Relaxed structures: Al0.125Ga0.875As/AlAs0.6875P0.3125 on GaAs(110)

Each layer is strained to the substrate's lattice, and an alloy is one quasirandom cell.

A superlattice of the two layers (Al36As54Ga28P10), relaxed in r2SCAN:
128
Lattice="7.9917 0 0 0 11.302 0 0 0 31.7478" pbc="T T T"
Ga 3.996 5.677 0.937
Al 0.001 0.02 0.952
As 1.998 4.237 0.974
As 5.995 4.238 0.978
Ga 0 5.658 0.999
As 1.995 9.889 0.976
As 5.998 9.889 0.967
Ga 3.995 11.295 1.02
As 0 1.425 2.964
As 3.996 1.425 3.001
Ga 2.001 2.847 2.99
Ga 5.992 2.845 2.993
As 0 7.068 2.996
As 3.996 7.067 2.961
Ga 1.997 8.484 2.981
Ga 5.996 8.483 2.976
Ga 3.998 0.007 4.991
Ga 7.991 0.012 4.969
As 1.999 4.249 4.992
As 5.993 4.249 4.992
Ga 0 5.661 4.993
Ga 3.996 5.663 4.972
As 1.998 9.896 4.981
As 5.994 9.894 4.979
As 0.002 1.417 6.978
As 3.993 1.418 6.99
Al 1.997 2.832 6.985
Ga 5.992 2.83 6.984
As 0 7.074 6.989
As 3.996 7.072 6.976
Ga 1.999 8.485 6.982
Ga 5.993 8.486 6.986
Ga 3.997 0.003 8.987
Al 7.99 0.008 8.98
As 1.998 4.246 8.983
As 5.994 4.246 8.982
Ga 0 5.661 8.987
Ga 3.996 5.661 8.981
As 1.995 9.897 8.983
As 5.996 9.895 8.994
As 0.001 1.422 10.979
As 3.995 1.423 10.98
Ga 1.998 2.843 10.989
Ga 5.994 2.836 10.983
As 0 7.073 10.983
As 3.995 7.07 10.984
Ga 1.999 8.485 10.984
Ga 5.992 8.483 10.998
Ga 3.998 0.01 12.975
Ga 7.989 0.011 12.98
As 1.998 4.248 12.995
As 5.994 4.25 12.977
Ga 3.998 5.666 12.986
Ga 7.989 5.667 12.98
As 1.998 9.898 12.982
As 5.994 9.897 13.002
As 4.001 1.408 14.978
As 7.986 1.408 14.99
Al 1.999 2.821 14.985
Ga 5.992 2.832 14.969
As 4.003 7.078 14.992
As 7.984 7.078 14.981
Ga 1.996 8.483 14.981
Ga 5.995 8.513 15.03
Al 4.044 11.259 16.949
As 1.999 4.241 16.977
As 5.993 4.242 16.977
Al 0 5.66 16.972
Al 3.996 5.664 16.992
As 1.998 9.899 16.977
P 5.994 9.89 16.986
Al 7.944 11.263 16.969
As 4.002 1.369 18.946
Al 2 2.791 18.95
As 7.983 7.105 18.949
As 7.986 1.369 18.979
Al 5.991 2.798 18.955
As 4.005 7.104 18.983
Al 1.996 8.513 18.998
Al 5.995 8.548 18.962
As 2 4.234 20.932
As 5.991 4.235 20.931
Al 7.986 5.65 20.915
P 1.997 9.889 20.941
P 5.995 9.889 20.941
Al 3.998 11.216 20.919
Al 4.002 5.676 20.98
Al 7.989 11.24 20.98
As 4.002 1.379 22.878
P 7.984 1.373 22.888
Al 1.954 2.755 22.888
Al 6.037 2.764 22.882
P 4.004 7.097 22.891
As 7.985 7.098 22.88
Al 2.04 8.465 22.852
Al 5.953 8.499 22.886
As 2 4.235 24.843
As 5.992 4.235 24.846
Al 3.996 5.685 24.814
As 1.996 9.888 24.846
P 5.995 9.886 24.836
Al 7.949 11.277 24.815
Al 0 5.658 24.856
Al 4.038 11.251 24.855
As 4.003 1.372 26.841
As 7.985 1.371 26.838
Al 2.002 2.795 26.826
Al 5.99 2.807 26.838
As 4.005 7.097 26.834
As 7.983 7.099 26.835
Al 5.997 8.546 26.818
Al 1.995 8.51 26.871
As 2.001 4.236 28.804
As 5.99 4.235 28.819
Al 7.989 5.645 28.801
Al 3.999 5.674 28.841
P 1.997 9.888 28.814
P 5.995 9.887 28.792
Al 3.997 11.214 28.809
Al 7.99 11.241 28.845
P 3.996 7.087 30.748
Al 2.045 8.466 30.725
Al 5.948 8.466 30.711
P 0.001 1.382 30.752
As 3.995 1.389 30.763
Al 1.954 2.764 30.76
Al 6.039 2.76 30.768
As 0.001 7.094 30.761
